Relaxed structures: amorphous W56Mo44

A learned potential made each cell by melting and quenching, and DFT then relaxed it at 0 K.

A cell of the glass, with its volume free (44 Mo and 56 W atoms), relaxed in r2SCAN:
100
Lattice="11.7762 0 0 0 11.7762 0 0 0 11.7762" pbc="T T T"
W 0.76 7.016 0.018
Mo 1.382 9.64 0.023
W 3.492 0.041 0.052
W 1.262 2.186 0.075
Mo 5.84 0.94 0.555
W 9.103 3.943 0.578
W 10.858 11.466 0.564
Mo 3.144 6.036 0.791
Mo 3.578 8.742 0.797
W 8.458 1.395 0.867
W 3.724 3.191 0.898
Mo 5.586 6.083 1.331
Mo 10.426 6.535 1.278
Mo 7.786 10.753 1.429
W 1.181 4.509 1.565
W 10.911 2.035 1.674
Mo 6.274 3.497 1.794
Mo 1.679 11.701 1.778
W 8.089 6.043 2.167
W 6.467 8.461 2.24
W 0.173 8.948 2.329
W 9.292 8.87 2.363
Mo 4.99 10.577 2.44
W 4.044 1.426 2.853
Mo 10.747 4.393 2.915
Mo 3.909 7.569 3.022
Mo 6.736 0.96 3.074
W 1.472 2.292 3.172
W 3.644 4.437 3.228
Mo 1.28 6.74 3.199
Mo 9.205 0.128 3.316
Mo 8.571 2.969 3.286
Mo 11.629 11.348 3.367
Mo 2.794 9.862 3.658
Mo 5.788 6.002 3.939
Mo 10.543 6.824 4.006
Mo 7.345 10.301 4.44
W 10.881 2.058 4.529
W 5.906 2.917 4.534
W 7.873 7.668 4.508
W 1.189 4.508 4.626
W 8.2 5.079 4.648
Mo 9.998 9.256 4.928
W 4.855 0.102 4.983
W 1.851 0.187 4.998
W 5.309 8.789 5.003
W 0.847 9.149 5.186
W 3.252 2.489 5.37
W 7.846 1 5.642
W 3.26 6.979 5.553
Mo 10.353 4.225 5.899
Mo 10.812 11.584 5.999
Mo 4.617 4.521 6.079
Mo 0.163 6.666 6.165
W 3.315 9.96 6.383
Mo 0.837 2.241 6.515
W 6.315 6.33 6.493
W 7.595 3.566 6.679
Mo 7.632 8.506 6.923
Mo 5.47 1.851 7.105
W 5.892 10.833 7.06
Mo 1.662 4.942 7.238
Mo 9.381 6.387 7.283
W 10.948 9.03 7.34
W 8.655 10.835 7.353
Mo 10.096 1.878 7.466
W 3.302 0.646 7.628
W 1.943 8.084 7.602
W 1.16 10.99 7.596
W 4.872 8.323 7.883
Mo 3.271 3.321 8.121
W 4.02 5.958 8.263
W 11.166 4.352 8.448
W 7.801 1.179 8.636
Mo 6.05 3.982 8.669
W 7.09 6.634 8.994
Mo 0.899 2.242 9.113
Mo 0.016 6.76 9.083
W 10.653 11.418 9.08
W 8.771 3.911 9.183
Mo 9.256 8.641 9.227
W 6.704 9.677 9.269
W 3.548 10.069 9.46
W 5.469 0.277 9.64
Mo 0.457 9.201 9.591
Mo 2.748 7.351 10.042
W 3.725 2.107 10.252
W 1.998 4.679 10.302
W 1.255 0.03 10.35
W 9.654 6.247 10.418
W 10.257 1.908 10.496
Mo 8.476 11.098 10.602
W 4.622 4.809 10.652
Mo 7.043 2.612 10.753
Mo 5.237 7.596 10.772
Mo 11.38 4.306 11.172
Mo 7.238 5.282 11.206
W 7.741 8.091 11.566
W 10.294 8.984 11.66
W 5.761 10.101 11.656

A cell of the glass, with its volume free (44 Mo and 56 W atoms), relaxed in r2SCAN:
100
Lattice="11.7632 0 0 0 11.7632 0 0 0 11.7632" pbc="T T T"
Mo 9.812 11.419 0.058
W 3.833 7.705 0.264
Mo 11.117 2.787 0.397
W 5.212 1.789 0.536
W 9.293 4.585 0.942
W 5.105 5.102 0.86
Mo 2.721 2.915 1.033
W 10.03 8.123 1.033
Mo 1.064 7.323 1.141
Mo 7.82 9.378 1.115
W 0.264 10.196 1.155
W 5.136 10.395 1.361
Mo 2.887 11.711 1.422
W 7.538 6.382 1.605
Mo 0.696 4.56 1.818
W 7.745 0.493 1.868
Mo 7.056 3.486 1.867
W 3.267 5.869 2.429
W 2.588 8.86 2.431
W 0.643 1.646 2.496
W 5.521 7.959 2.481
Mo 9.826 10.615 2.642
W 9.562 2.401 2.746
W 10.592 6.12 2.719
W 5.447 0.82 3.002
W 4.609 3.509 2.977
W 11.563 8.577 3.374
W 7.009 10.204 3.527
Mo 8.614 7.887 3.566
Mo 1.099 10.945 3.731
W 3.008 1.168 3.785
W 2.185 3.717 3.931
W 6.101 5.776 3.921
W 4.04 10.22 4.012
W 1.366 6.412 4.055
W 8.712 4.909 4.152
W 6.903 2.61 4.295
Mo 11.278 3.868 4.406
Mo 10.806 0.723 4.476
W 3.845 7.506 4.645
W 8.246 0.382 4.674
Mo 9.86 9.709 5.115
W 6.215 8.45 5.247
W 1.731 9.048 5.424
W 5.531 11.687 5.546
Mo 0.998 1.816 5.607
Mo 3.884 4.962 5.558
Mo 4.578 2.442 5.664
W 11.081 7.033 5.701
Mo 9.291 2.594 5.761
W 8.283 6.99 6.124
Mo 7.059 4.31 6.205
W 2.74 11.658 6.169
Mo 1.095 4.8 6.339
W 0.206 10.819 6.543
Mo 7.67 10.291 6.605
Mo 4.374 9.408 6.785
W 9.843 4.906 6.931
Mo 6.997 1.392 7.034
Mo 5.4 6.497 6.96
Mo 2.414 7.136 6.96
Mo 9.933 0.454 7.15
Mo 2.67 2.837 7.491
Mo 11.38 3.006 7.72
W 9.756 9.353 7.726
Mo 0.355 8.425 7.978
Mo 4.296 0.766 8.067
W 5.446 3.734 8.096
W 1.108 0.852 8.419
W 7.023 8.032 8.394
W 8.362 2.845 8.541
W 7.587 5.446 8.525
Mo 2.416 10.204 8.539
W 3.146 5.302 8.556
W 6.085 10.571 8.588
W 9.845 6.904 8.709
W 0.466 5.598 8.775
Mo 4.22 8.22 9.09
Mo 8.481 0.065 9.166
Mo 11.341 10.788 9.587
Mo 6.082 1.574 9.74
W 10.552 1.598 9.814
Mo 9.915 4.277 9.913
W 1.936 7.503 9.975
W 5.382 6.104 10.054
Mo 1.149 3.33 10.153
W 8.66 9.33 10.186
Mo 4.139 3.523 10.339
W 2.978 1.13 10.357
W 11.245 8.413 10.521
W 4.49 10.792 10.602
W 6.982 4.12 10.881
Mo 8.422 6.758 10.908
W 6.148 8.576 11.05
W 6.986 11.375 11.239
Mo 2.231 9.832 11.341
Mo 2.467 5.314 11.363
Mo 11.333 5.844 11.384
Mo 0.781 0.685 11.502
Mo 8.413 2.047 11.502

A cell of the glass, with its volume free (44 Mo and 56 W atoms), relaxed in r2SCAN:
100
Lattice="11.7853 0 0 0 11.7853 0 0 0 11.7853" pbc="T T T"
W 3.074 9.8 0.081
W 8.575 5.028 0.175
Mo 3.55 6.842 0.237
W 3.626 3.9 0.404
W 0.208 10.444 0.397
W 9.021 2.242 0.469
W 5.707 8.109 0.601
W 9.531 11.344 0.886
W 11.565 1.489 0.966
W 7.048 0.447 1.112
Mo 6.213 5.24 1.059
W 2.408 0.821 1.177
Mo 1.271 8.041 1.225
W 1.084 3.654 1.479
W 4.925 1.901 1.819
W 8.366 7.316 1.774
Mo 4.694 10.923 1.769
W 11.308 6.141 1.861
Mo 10.233 3.837 2.249
Mo 10.666 8.874 2.255
W 6.953 9.586 2.295
Mo 7.35 3.012 2.463
Mo 2.553 5.786 2.532
W 3.596 8.625 2.721
W 1.607 10.338 2.822
W 9.237 1.334 3.039
Mo 4.828 4.654 3.085
Mo 5.648 7.081 3.067
Mo 11.075 11.357 3.119
Mo 2.738 2.804 3.189
W 7.823 5.36 3.472
Mo 0.346 1.874 3.618
Mo 6.789 0.292 3.76
Mo 3.622 0.084 3.894
W 1.048 7.435 3.972
W 0.469 4.685 4.092
Mo 8.912 9.7 4.073
Mo 10.057 6.818 4.177
W 5.211 2.482 4.418
W 5.332 9.761 4.494
W 9.813 3.553 4.723
Mo 7.222 7.75 4.921
Mo 11.418 9.506 4.966
Mo 3.171 4.439 5.208
W 3.956 7.076 5.197
W 2.419 9.183 5.295
Mo 0.922 11.72 5.53
W 9.937 0.782 5.588
W 5.92 5.274 5.553
W 2.88 1.628 5.829
W 7.449 2.813 5.808
W 0.436 2.924 6.058
Mo 5.783 0.412 6.206
W 8.437 5.453 6.231
Mo 7.572 10.257 6.27
Mo 10.933 5.533 6.484
W 9.263 7.992 6.601
Mo 3.577 10.959 6.665
W 1.657 5.644 6.844
Mo 4.898 3.069 6.965
W 0.118 7.99 6.97
Mo 5.192 8.861 7.075
W 10.277 10.456 7.17
W 9.569 3.107 7.326
Mo 4.389 5.798 7.694
Mo 2.677 8.049 7.786
W 0.05 1.075 7.912
W 2.434 3.369 7.88
Mo 1.079 10.386 7.873
Mo 8.594 0.537 7.954
W 7.038 7.086 8.006
W 6.907 4.407 8.347
Mo 3.318 1.032 8.607
W 5.841 11.181 8.604
Mo 6.447 1.887 8.657
W 11.767 3.902 8.755
W 7.831 9.568 8.875
W 9.417 5.602 9.094
Mo 0.287 6.469 9.149
W 10.007 8.189 9.114
W 3.435 10.24 9.311
Mo 2.794 5.654 9.587
W 4.429 3.378 9.656
Mo 4.786 8.13 9.688
Mo 8.775 3.11 9.789
W 10.532 10.654 9.837
W 10.756 1.454 10.223
W 1.186 8.737 10.194
Mo 1.475 0.058 10.419
W 7.938 0.365 10.423
W 5.559 5.685 10.353
Mo 1.696 2.737 10.612
Mo 7.674 7.185 10.681
Mo 4.469 0.864 11.041
W 5.902 10.315 11.105
W 6.454 2.956 11.344
W 10.985 4.153 11.314
Mo 10.589 7.295 11.456
Mo 1.3 5.728 11.57
Mo 8.484 9.335 11.646

A cell of the glass, with its volume free (44 Mo and 56 W atoms), relaxed in r2SCAN:
100
Lattice="11.7643 0 0 0 11.7643 0 0 0 11.7643" pbc="T T T"
Mo 5.006 10.734 0.04
W 5.305 2.21 0.059
W 9.208 8.503 0.065
Mo 0.54 0.02 0.228
W 3.424 8.497 0.301
Mo 9.553 1.517 0.353
Mo 3.333 4.062 0.419
W 0.253 9.116 0.475
Mo 7.462 10.465 0.79
Mo 1.739 6.622 0.977
W 4.723 6.423 1.195
Mo 6.584 4.602 1.577
Mo 7.203 1.623 1.733
Mo 0.622 4.313 1.71
W 2.649 10.513 1.684
Mo 10.694 6.371 1.814
Mo 9.226 4.017 1.867
Mo 7.452 7.315 1.892
W 10.2 11.094 1.888
Mo 2.46 1.938 2.066
Mo 11.445 1.977 2.175
Mo 4.934 0.098 2.382
W 5.372 9.088 2.55
Mo 9.639 8.51 2.633
W 4.988 2.911 2.788
Mo 3.195 4.8 2.916
Mo 3.14 7.689 3.149
Mo 0.593 8.849 3.056
W 7.636 10.871 3.259
W 1.105 11.73 3.308
W 9.021 1.529 3.39
Mo 1.033 6.013 3.707
W 5.668 6.162 3.71
W 8.546 6.075 3.994
W 7.431 3.731 4.147
W 10.663 4.108 4.114
Mo 1.6 3.046 4.299
W 3.087 10.23 4.302
W 10.2 10.391 4.35
W 3.7 1.114 4.568
W 7.637 8.526 4.738
Mo 11.143 1.055 4.778
W 6.491 1.415 4.753
Mo 10.745 7.394 4.929
W 5.699 10.749 5.028
W 4.853 8.243 5.215
Mo 4.711 3.689 5.258
W 3.286 5.722 5.523
Mo 0.625 9.938 5.648
W 1.859 7.76 5.703
Mo 8.348 11.284 5.844
W 8.976 2.027 6.107
W 1.736 0.594 6.164
W 0.368 5.14 6.179
W 9.221 4.658 6.283
W 6.302 6.008 6.266
Mo 11.476 2.614 6.825
W 9.883 9.344 6.834
W 2.41 3.204 6.886
W 6.844 3.275 6.881
W 8.601 7.161 6.87
W 3.952 10.561 6.932
W 4.441 1.62 7.174
Mo 6.677 9.189 7.35
W 11.108 11.754 7.35
Mo 6.641 0.37 7.644
Mo 3.959 7.543 7.569
W 11.733 7.686 7.771
Mo 4.744 4.714 7.948
W 1.736 9.968 8.004
W 2.028 5.687 8.159
Mo 8.903 11.146 8.562
Mo 10.475 5.574 8.681
Mo 9.026 2.661 8.756
Mo 7.847 4.986 8.822
W 1.798 0.926 8.884
Mo 0.47 3.574 8.902
W 6.288 7.082 8.982
Mo 6.051 2.677 9.243
W 8.972 8.123 9.265
W 4.701 0.327 9.526
W 4.367 9.177 9.47
W 11.445 10.009 9.503
W 3.251 3.269 9.615
W 10.958 1.258 9.754
W 1.728 7.921 9.886
W 7.032 9.935 9.91
W 3.715 6.339 10.282
W 7.396 0.788 10.585
Mo 2.344 10.485 10.594
Mo 5.669 4.914 10.723
Mo 1.162 5.156 10.748
W 11.107 7.068 10.731
W 10.383 4.127 11.104
Mo 9.672 10.858 11.061
Mo 7.791 3.383 11.241
W 8.39 6.006 11.271
W 0.873 2.52 11.423
Mo 3.092 1.017 11.53
Mo 6.174 8.026 11.47

A cell of the glass, with its volume free (44 Mo and 56 W atoms), relaxed in r2SCAN:
100
Lattice="11.7598 0 0 0 11.7598 0 0 0 11.7598" pbc="T T T"
W 10.963 3.367 0.118
W 8.445 4.486 0.201
W 4.684 10.491 0.24
W 2.394 3.192 0.25
W 9.621 9.824 0.366
W 7.216 11.355 0.444
W 9.014 1.528 0.495
Mo 2.434 9.122 0.503
W 6.779 8.723 0.823
Mo 4.723 1.371 0.901
W 0.256 7.629 1.011
W 2.767 6.109 1.098
W 8.785 7.273 1.381
W 0.485 10.522 1.433
Mo 5.943 5.901 1.498
Mo 0.185 1.586 1.65
Mo 6.862 3.072 1.772
W 10.655 5.562 1.908
W 4.386 8.223 1.987
W 4.135 3.854 2.07
Mo 10.034 11.67 2.384
Mo 1.175 4.308 2.493
Mo 2.545 1.582 2.56
Mo 9.812 3.006 2.64
Mo 3.269 10.847 2.688
Mo 7.712 0.903 2.924
W 5.872 10.572 2.87
W 8.153 5.136 3.027
Mo 10.842 8.966 3.008
W 8.305 9.72 2.981
W 1.847 8.622 3.253
W 6.566 7.42 3.456
W 5.174 1.553 3.569
Mo 3.51 6.103 3.78
Mo 0.456 6.611 3.88
Mo 0.443 11.295 3.961
W 5.702 4.555 4.214
Mo 9.485 7.377 4.278
W 4.416 8.763 4.545
Mo 0.605 2.394 4.571
W 3.239 3.427 4.606
Mo 10.404 4.436 4.632
Mo 7.694 3.009 4.742
W 9.918 1.488 4.968
W 2.787 0.922 5.065
W 7.545 0.147 5.314
Mo 9.798 10.369 5.343
W 7.097 9.058 5.408
W 2.408 10.143 5.45
Mo 1.283 4.779 5.507
Mo 5.022 11.246 5.482
Mo 7.986 6.037 5.645
Mo 0.025 8.83 5.787
Mo 5.228 6.753 6.023
Mo 5.235 2.146 6.112
W 2.265 7.355 6.078
W 0.463 0.099 6.468
Mo 10.922 5.998 6.528
Mo 3.78 4.827 6.821
W 6.579 4.431 6.93
Mo 9.27 8.26 6.941
Mo 9.154 3.674 7.007
Mo 4.572 9.342 7.219
W 11.553 2.88 7.269
Mo 9.737 0.715 7.454
W 3.311 0.111 7.572
W 2.416 2.668 7.605
Mo 7.616 10.408 7.594
Mo 7.412 1.743 7.756
Mo 6.686 7.84 7.967
W 1.621 9.489 7.985
W 1.31 5.228 8.204
Mo 10.632 10.173 8.232
Mo 8.661 6.23 8.455
W 3.551 7.321 8.464
W 5.041 2.928 8.612
W 11.408 7.512 8.556
Mo 5.633 0.035 8.943
W 1.094 0.297 9.041
W 5.553 5.748 8.975
W 10.594 4.69 9.225
W 7.598 4.093 9.478
W 9.536 2.33 9.689
W 8.832 8.783 9.836
Mo 3.239 10.095 9.809
Mo 0.862 2.746 9.884
W 3.171 4.72 9.878
W 5.981 9.366 9.922
W 8.384 11.596 9.858
W 3.622 1.529 10.19
Mo 1.742 7.464 10.287
W 0.19 9.648 10.534
W 6.753 1.996 10.756
W 7.176 6.675 10.848
Mo 11.005 0.301 10.915
Mo 10.252 6.898 10.919
Mo 4.458 7.433 11.118
W 0.69 5.313 11.19
W 5.277 4.196 11.359
W 2.047 0.217 11.701
